Relaxed point defects in Fe2TiSi (Fm-3m)

Each is one defect in a periodic cell, named by the atoms that it adds and removes. Nearby atoms may have rearranged, and its site needn't be the most stable one. Unless it was free, the lattice is the bulk crystal's, which may come from another functional.

One interstitial C atom (CFe32Si16Ti16, net moment 2 μB), relaxed in r2SCAN with the lattice free:
65
Lattice="-5.73 5.6496 5.6496 -5.7304 -5.6462 5.6458 5.7304 -5.6458 5.6462" pbc="T T T"
Fe -1.428 1.398 1.436
Ti -2.846 -2.811 2.825
Si -0.014 -2.82 2.83
Ti 2.854 -2.815 2.837
Si -2.859 -0.001 2.827
Ti 0.004 -0.004 2.828
Ti -2.846 2.804 2.829
Fe -4.289 -1.409 4.24
Fe 1.436 -1.416 4.239
Fe -4.293 1.405 4.243
Fe -4.208 -4.215 4.263
Fe -1.437 -4.225 4.254
Fe 1.353 -4.225 4.253
Fe -1.428 -1.406 4.25
Fe -1.427 1.399 4.254
Si 2.889 -2.858 5.62
Ti -2.885 -0.006 5.632
Ti -2.846 -5.653 5.667
Si -5.707 -5.637 5.653
Si -0.014 -5.648 5.658
Ti 2.854 -5.641 5.663
Si -2.856 -2.815 5.663
Ti -0.003 -2.813 5.665
Si -2.853 2.802 5.67
Fe -4.344 1.422 7.047
Fe -4.289 -4.238 7.069
Fe -1.428 -4.228 7.072
Fe 1.436 -4.239 7.062
Fe -4.336 -1.425 7.053
Fe -1.417 -1.398 7.08
Fe -1.422 1.369 7.052
Fe -7.154 4.242 7.055
Fe -4.295 4.231 7.067
Si 0.023 -8.471 8.488
Si -2.859 -5.651 8.477
Ti 0.004 -5.65 8.474
Si -5.745 -2.839 8.475
Ti -2.885 -2.846 8.472
Si 0.034 -2.842 8.476
Si -8.518 0 8.478
Ti -5.839 -0.003 8.475
Si -3.301 0.018 8.497
C -1.552 -0.002 8.477
Fe -1.422 -1.427 9.847
Fe -1.428 -7.042 9.876
Fe -4.293 -4.235 9.883
Fe -1.427 -4.224 9.877
Fe -9.968 -1.442 9.915
Fe -7.163 -1.43 9.904
Fe -4.344 -1.432 9.9
Ti -0.006 -8.493 11.277
Si -5.697 -5.649 11.282
Ti -2.846 -5.649 11.282
Si -0.015 -5.649 11.285
Ti -5.733 -2.842 11.315
Si -2.853 -2.808 11.28
Ti -0.003 -2.809 11.282
Fe -4.237 -7.088 12.682
Fe -1.434 -7.073 12.697
Fe -4.238 -4.209 12.682
Fe -1.433 -4.22 12.694
Fe -7.154 -1.423 12.72
Fe -4.295 -1.411 12.709
Ti -5.395 -5.643 14.127
Fe -7.124 -4.266 15.503
